Relaxed structures from a DFT study of the Sc adatom on Al/Sc-terminated C15 Al2Sc(110)

They can include metastable forms and reference structures, such as a clean host or a free molecule. Learned potentials proposed many of the starting structures, and made any amorphous part.

A slab (Al64Sc33), relaxed in r2SCAN with the first 32 atoms held:
97
Lattice="10.6872 -7.557 0 10.6872 7.557 0 0 0 24" pbc="T T F"
Al 5.344 -2.834 6.5
Al 10.687 -2.834 6.5
Al 16.031 -2.834 6.5
Al 2.672 0.945 6.5
Al 8.015 0.945 6.5
Al 13.359 0.945 6.5
Al 18.703 0.945 6.5
Al 10.687 4.723 6.5
Sc 10.687 -5.668 7.836
Sc 8.015 -3.779 7.836
Sc 13.359 -3.779 7.836
Al 1.336 -0.945 7.836
Al 4.008 -0.945 7.836
Al 6.679 -0.945 7.836
Al 9.351 -0.945 7.836
Al 12.023 -0.945 7.836
Al 14.695 -0.945 7.836
Al 17.367 -0.945 7.836
Sc 5.344 1.889 7.836
Sc 10.687 1.889 7.836
Sc 16.031 1.889 7.836
Sc 8.015 3.779 7.836
Sc 13.359 3.779 7.836
Al 9.351 6.612 7.836
Al 5.344 -2.834 9.172
Al 10.687 -2.834 9.172
Al 16.031 -2.834 9.172
Al 2.672 0.945 9.172
Al 8.015 0.945 9.172
Al 13.359 0.945 9.172
Al 18.703 0.945 9.172
Al 10.687 4.723 9.172
Sc 10.69 -7.543 10.54
Al 9.346 -4.723 10.521
Al 12.022 -4.723 10.523
Al 14.692 -4.72 10.527
Sc 8.01 -1.895 10.533
Sc 13.358 -1.908 10.542
Sc 5.345 0.017 10.55
Sc 10.69 0.015 10.533
Sc 16.031 0.007 10.547
Al 6.681 2.838 10.525
Al 9.354 2.839 10.523
Al 12.027 2.837 10.525
Al 14.695 2.831 10.521
Al 17.361 2.829 10.517
Sc 8.02 5.655 10.544
Sc 13.359 5.654 10.546
Al 5.337 -2.837 11.854
Al 10.685 -2.831 11.856
Al 16.03 -2.839 11.851
Al 13.366 0.943 11.867
Al 18.691 0.938 11.86
Al 2.674 0.951 11.865
Al 8.013 0.961 11.861
Al 10.697 4.73 11.869
Sc 10.656 -5.657 13.148
Sc 7.989 -3.779 13.138
Sc 13.338 -3.791 13.206
Al 14.699 -0.952 13.199
Al 17.361 -0.975 13.206
Al 1.342 -0.92 13.215
Al 4.007 -0.949 13.184
Al 6.686 -0.945 13.167
Al 9.357 -0.936 13.168
Al 12.029 -0.944 13.188
Sc 5.339 1.883 13.218
Sc 10.703 1.897 13.155
Sc 16.024 1.88 13.182
Sc 8.039 3.774 13.181
Sc 13.367 3.776 13.173
Al 9.351 6.613 13.194
Al 15.97 -2.926 14.566
Al 10.655 -2.753 14.648
Al 18.702 0.91 14.639
Al 5.347 -2.794 14.654
Al 2.712 0.922 14.699
Al 8.053 0.884 14.673
Al 13.357 0.9 14.674
Al 10.698 4.812 14.7
Sc 8.025 -1.978 15.639
Sc 10.692 -7.433 15.673
Sc 13.395 -1.947 15.749
Sc 5.414 -0.004 15.651
Sc 10.685 0.101 15.654
Sc 16.064 0.055 15.735
Sc 7.964 5.606 15.741
Sc 13.37 5.605 15.674
Al 9.316 -4.705 15.816
Al 11.932 -4.696 15.831
Al 9.381 2.833 15.812
Al 6.677 -4.72 15.864
Al 12.033 2.848 15.87
Al 14.694 2.841 15.869
Al 6.716 2.856 15.96
Sc 3.957 2.791 16.446
Al 16.122 -2.444 17.157

A slab (Al64Sc33), relaxed in r2SCAN with the first 32 atoms held:
97
Lattice="10.6872 -7.557 0 10.6872 7.557 0 0 0 24" pbc="T T F"
Al 5.344 -2.834 6.5
Al 10.687 -2.834 6.5
Al 16.031 -2.834 6.5
Al 2.672 0.945 6.5
Al 8.015 0.945 6.5
Al 13.359 0.945 6.5
Al 18.703 0.945 6.5
Al 10.687 4.723 6.5
Sc 10.687 -5.668 7.836
Sc 8.015 -3.779 7.836
Sc 13.359 -3.779 7.836
Al 1.336 -0.945 7.836
Al 4.008 -0.945 7.836
Al 6.679 -0.945 7.836
Al 9.351 -0.945 7.836
Al 12.023 -0.945 7.836
Al 14.695 -0.945 7.836
Al 17.367 -0.945 7.836
Sc 5.344 1.889 7.836
Sc 10.687 1.889 7.836
Sc 16.031 1.889 7.836
Sc 8.015 3.779 7.836
Sc 13.359 3.779 7.836
Al 9.351 6.612 7.836
Al 5.344 -2.834 9.172
Al 10.687 -2.834 9.172
Al 16.031 -2.834 9.172
Al 2.672 0.945 9.172
Al 8.015 0.945 9.172
Al 13.359 0.945 9.172
Al 18.703 0.945 9.172
Al 10.687 4.723 9.172
Al 9.345 -4.728 10.521
Al 12.025 -4.724 10.524
Sc 8.005 -1.897 10.529
Sc 13.369 -1.909 10.539
Sc 5.338 0.023 10.548
Sc 10.694 0.013 10.526
Sc 16.037 0.011 10.549
Al 4.009 2.833 10.528
Al 6.681 2.836 10.528
Al 9.356 2.839 10.523
Al 12.026 2.839 10.52
Al 14.693 2.837 10.519
Al 17.361 2.827 10.518
Sc 10.685 -7.547 10.558
Sc 8.02 5.655 10.556
Sc 13.355 5.661 10.555
Al 10.686 -2.826 11.805
Al 5.334 -2.833 11.859
Al 16.034 -2.843 11.876
Al 13.368 0.95 11.855
Al 18.694 0.94 11.877
Al 2.67 0.958 11.881
Al 8.014 0.956 11.853
Al 10.699 4.728 11.87
Sc 7.977 -3.788 13.148
Al 9.35 -0.936 13.142
Al 12.017 -0.935 13.148
Sc 10.653 -5.667 13.176
Sc 13.38 -3.787 13.208
Al 6.69 -0.952 13.172
Al 17.358 -0.979 13.235
Al 1.346 -0.917 13.23
Al 4.012 -0.947 13.201
Al 14.693 -0.946 13.191
Sc 5.346 1.894 13.222
Sc 10.709 1.883 13.161
Sc 16.023 1.883 13.165
Sc 8.045 3.762 13.174
Sc 13.359 3.777 13.174
Al 9.352 6.609 13.207
Al 10.64 -2.846 14.453
Al 8.061 0.893 14.621
Al 13.354 0.918 14.641
Al 5.353 -2.786 14.668
Al 15.975 -2.823 14.725
Al 2.736 0.924 14.744
Al 18.695 0.855 14.733
Al 10.703 4.794 14.699
Sc 10.696 -7.477 15.674
Sc 8.074 -1.988 15.701
Sc 13.221 -1.896 15.688
Sc 5.429 0.027 15.667
Sc 10.678 0.025 15.715
Sc 16.006 0.075 15.673
Sc 8.007 5.558 15.694
Sc 13.381 5.596 15.683
Al 11.968 -4.639 15.805
Al 9.381 2.819 15.829
Al 17.339 2.811 15.831
Al 9.316 -4.653 15.866
Al 6.744 2.775 15.894
Al 12.032 2.836 15.874
Al 14.69 2.832 15.87
Sc 14.697 -4.708 16.407
Al 10.673 -2.559 17.072

A slab (Al64Sc33), relaxed in r2SCAN with the first 32 atoms held:
97
Lattice="10.6872 -7.557 0 10.6872 7.557 0 0 0 24" pbc="T T F"
Al 5.344 -2.834 6.5
Al 10.687 -2.834 6.5
Al 16.031 -2.834 6.5
Al 2.672 0.945 6.5
Al 8.015 0.945 6.5
Al 13.359 0.945 6.5
Al 18.703 0.945 6.5
Al 10.687 4.723 6.5
Sc 10.687 -5.668 7.836
Sc 8.015 -3.779 7.836
Sc 13.359 -3.779 7.836
Al 1.336 -0.945 7.836
Al 4.008 -0.945 7.836
Al 6.679 -0.945 7.836
Al 9.351 -0.945 7.836
Al 12.023 -0.945 7.836
Al 14.695 -0.945 7.836
Al 17.367 -0.945 7.836
Sc 5.344 1.889 7.836
Sc 10.687 1.889 7.836
Sc 16.031 1.889 7.836
Sc 8.015 3.779 7.836
Sc 13.359 3.779 7.836
Al 9.351 6.612 7.836
Al 5.344 -2.834 9.172
Al 10.687 -2.834 9.172
Al 16.031 -2.834 9.172
Al 2.672 0.945 9.172
Al 8.015 0.945 9.172
Al 13.359 0.945 9.172
Al 18.703 0.945 9.172
Al 10.687 4.723 9.172
Sc 10.691 -7.542 10.541
Al 9.348 -4.721 10.522
Al 12.021 -4.723 10.519
Al 14.693 -4.721 10.52
Sc 8.011 -1.898 10.549
Sc 13.357 -1.905 10.543
Sc 5.344 0.015 10.549
Sc 10.684 0.014 10.541
Sc 16.031 0.01 10.548
Al 6.681 2.836 10.52
Al 9.353 2.834 10.519
Al 12.026 2.836 10.522
Al 14.697 2.834 10.522
Al 17.364 2.834 10.522
Sc 8.018 5.652 10.543
Sc 13.363 5.659 10.549
Al 5.344 -2.837 11.864
Al 10.684 -2.833 11.864
Al 16.031 -2.842 11.858
Al 18.699 0.95 11.864
Al 2.671 0.954 11.869
Al 8.016 0.954 11.869
Al 13.362 0.95 11.864
Al 10.69 4.724 11.864
Sc 10.675 -5.668 13.155
Sc 8.008 -3.776 13.166
Sc 13.339 -3.786 13.164
Al 1.333 -0.944 13.192
Al 4.008 -0.941 13.19
Al 6.679 -0.941 13.19
Al 9.354 -0.944 13.192
Al 12.028 -0.947 13.193
Al 14.695 -0.948 13.178
Al 17.366 -0.948 13.178
Al 20.033 -0.947 13.193
Sc 5.343 1.892 13.176
Sc 10.7 1.889 13.155
Sc 16.031 1.88 13.2
Sc 8.036 3.771 13.164
Sc 13.366 3.781 13.166
Al 16.031 -2.817 14.606
Al 5.344 -2.768 14.687
Al 10.683 -2.757 14.689
Al 2.674 0.88 14.705
Al 8.013 0.881 14.705
Al 13.362 0.908 14.653
Al 18.699 0.908 14.653
Al 10.691 4.8 14.689
Sc 10.675 -7.461 15.659
Sc 8.017 -1.963 15.669
Sc 13.416 -1.975 15.724
Sc 16.031 0.014 15.74
Sc 5.344 0.061 15.665
Sc 10.699 0.096 15.659
Sc 7.958 5.582 15.724
Sc 13.357 5.594 15.669
Al 11.988 -4.73 15.82
Al 9.387 2.827 15.82
Al 6.681 -4.716 15.864
Al 9.34 -4.719 15.86
Al 14.668 -4.694 15.89
Al 12.034 2.838 15.86
Al 14.694 2.841 15.864
Al 6.706 2.863 15.891
Sc 16.03 -2.695 17.458

A slab (Al64Sc33), relaxed in r2SCAN with the first 32 atoms held:
97
Lattice="10.6872 -7.557 0 10.6872 7.557 0 0 0 24" pbc="T T F"
Al 5.344 -2.834 6.5
Al 10.687 -2.834 6.5
Al 16.031 -2.834 6.5
Al 2.672 0.945 6.5
Al 8.015 0.945 6.5
Al 13.359 0.945 6.5
Al 18.703 0.945 6.5
Al 10.687 4.723 6.5
Sc 10.687 -5.668 7.836
Sc 8.015 -3.779 7.836
Sc 13.359 -3.779 7.836
Al 1.336 -0.945 7.836
Al 4.008 -0.945 7.836
Al 6.679 -0.945 7.836
Al 9.351 -0.945 7.836
Al 12.023 -0.945 7.836
Al 14.695 -0.945 7.836
Al 17.367 -0.945 7.836
Sc 5.344 1.889 7.836
Sc 10.687 1.889 7.836
Sc 16.031 1.889 7.836
Sc 8.015 3.779 7.836
Sc 13.359 3.779 7.836
Al 9.351 6.612 7.836
Al 5.344 -2.834 9.172
Al 10.687 -2.834 9.172
Al 16.031 -2.834 9.172
Al 2.672 0.945 9.172
Al 8.015 0.945 9.172
Al 13.359 0.945 9.172
Al 18.703 0.945 9.172
Al 10.687 4.723 9.172
Al 9.35 -4.723 10.521
Al 12.023 -4.724 10.523
Sc 8.011 -1.902 10.54
Sc 10.687 0.012 10.542
Sc 16.031 0.012 10.542
Al 4.007 2.833 10.523
Al 6.681 2.834 10.521
Al 9.354 2.833 10.519
Al 12.025 2.834 10.519
Al 14.693 2.834 10.519
Al 17.364 2.833 10.519
Sc 8.02 5.655 10.54
Sc 13.359 5.655 10.545
Sc 10.69 -7.542 10.551
Sc 13.359 -1.905 10.552
Sc 5.341 0.015 10.551
Al 5.338 -2.835 11.861
Al 10.687 -2.843 11.864
Al 16.031 -2.843 11.864
Al 8.017 0.948 11.864
Al 13.359 0.948 11.858
Al 18.701 0.948 11.864
Al 2.672 0.953 11.871
Al 10.693 4.722 11.861
Sc 7.99 -3.78 13.149
Sc 8.04 3.777 13.149
Sc 10.679 -5.659 13.188
Sc 13.359 -3.799 13.188
Al 1.337 -0.944 13.193
Al 4.006 -0.944 13.193
Al 6.679 -0.944 13.186
Al 9.352 -0.944 13.185
Al 12.021 -0.945 13.179
Al 14.697 -0.945 13.179
Al 17.366 -0.944 13.185
Sc 5.351 1.898 13.188
Sc 10.696 1.886 13.169
Sc 16.022 1.886 13.169
Sc 13.359 3.779 13.166
Al 9.351 6.613 13.186
Al 13.359 0.907 14.643
Al 5.337 -2.771 14.685
Al 10.664 -2.779 14.664
Al 16.054 -2.779 14.665
Al 2.672 0.884 14.698
Al 8.036 0.866 14.691
Al 18.682 0.866 14.691
Al 10.694 4.786 14.685
Sc 10.677 -7.476 15.673
Sc 8.012 -1.98 15.659
Sc 13.359 -1.961 15.656
Sc 5.353 0.081 15.673
Sc 10.715 0.06 15.688
Sc 16.003 0.06 15.688
Sc 8.019 5.577 15.659
Sc 13.359 5.587 15.671
Al 9.3 -4.716 15.826
Al 6.73 2.841 15.826
Al 11.969 -4.738 15.875
Al 4.062 2.819 15.875
Al 9.372 2.825 15.856
Al 12.03 2.831 15.864
Al 14.687 2.831 15.864
Al 17.346 2.824 15.856
Sc 13.359 -3.726 18.098

A slab (Al64Sc33), relaxed in r2SCAN with the first 32 atoms held:
97
Lattice="10.6872 -7.557 0 10.6872 7.557 0 0 0 24" pbc="T T F"
Al 5.344 -2.834 6.5
Al 10.687 -2.834 6.5
Al 16.031 -2.834 6.5
Al 2.672 0.945 6.5
Al 8.015 0.945 6.5
Al 13.359 0.945 6.5
Al 18.703 0.945 6.5
Al 10.687 4.723 6.5
Sc 10.687 -5.668 7.836
Sc 8.015 -3.779 7.836
Sc 13.359 -3.779 7.836
Al 1.336 -0.945 7.836
Al 4.008 -0.945 7.836
Al 6.679 -0.945 7.836
Al 9.351 -0.945 7.836
Al 12.023 -0.945 7.836
Al 14.695 -0.945 7.836
Al 17.367 -0.945 7.836
Sc 5.344 1.889 7.836
Sc 10.687 1.889 7.836
Sc 16.031 1.889 7.836
Sc 8.015 3.779 7.836
Sc 13.359 3.779 7.836
Al 9.351 6.612 7.836
Al 5.344 -2.834 9.172
Al 10.687 -2.834 9.172
Al 16.031 -2.834 9.172
Al 2.672 0.945 9.172
Al 8.015 0.945 9.172
Al 13.359 0.945 9.172
Al 18.703 0.945 9.172
Al 10.687 4.723 9.172
Sc 10.687 -7.542 10.549
Al 6.678 -4.723 10.519
Al 9.35 -4.721 10.52
Al 12.025 -4.721 10.521
Sc 8.013 -1.905 10.543
Sc 13.361 -1.905 10.543
Sc 5.34 0.014 10.541
Sc 10.687 0.011 10.548
Sc 16.034 0.014 10.541
Al 4.01 2.834 10.519
Al 6.683 2.836 10.522
Al 9.354 2.834 10.522
Al 12.021 2.834 10.522
Al 14.692 2.836 10.522
Sc 8.019 5.659 10.549
Sc 13.355 5.659 10.549
Al 5.341 -2.833 11.864
Al 10.687 -2.842 11.857
Al 16.034 -2.833 11.864
Al 2.673 0.954 11.869
Al 8.019 0.95 11.864
Al 13.356 0.95 11.864
Al 18.702 0.954 11.869
Al 10.687 4.721 11.864
Sc 10.688 -5.665 13.177
Sc 7.996 -3.786 13.164
Sc 13.379 -3.786 13.164
Al 1.336 -0.94 13.19
Al 4.01 -0.944 13.192
Al 6.685 -0.946 13.192
Al 9.352 -0.948 13.177
Al 12.023 -0.948 13.177
Al 14.69 -0.947 13.192
Al 17.365 -0.944 13.192
Al 20.039 -0.941 13.19
Sc 5.356 1.889 13.155
Sc 10.688 1.88 13.199
Sc 16.019 1.889 13.155
Sc 8.023 3.781 13.166
Sc 13.352 3.781 13.166
Al 10.687 -2.816 14.605
Al 5.34 -2.756 14.689
Al 16.035 -2.757 14.689
Al 2.671 0.88 14.705
Al 8.018 0.909 14.654
Al 13.357 0.908 14.653
Al 18.706 0.881 14.704
Al 10.688 4.789 14.687
Sc 10.688 -7.495 15.666
Sc 8.072 -1.974 15.724
Sc 13.302 -1.975 15.723
Sc 10.688 0.015 15.739
Sc 5.356 0.096 15.659
Sc 16.02 0.096 15.658
Sc 8.014 5.594 15.669
Sc 13.361 5.594 15.669
Al 4.043 2.827 15.821
Al 17.331 2.827 15.819
Al 9.324 -4.693 15.89
Al 12.05 -4.694 15.889
Al 6.691 2.838 15.861
Al 9.35 2.841 15.863
Al 12.025 2.841 15.863
Al 14.684 2.838 15.86
Sc 10.688 -2.695 17.456
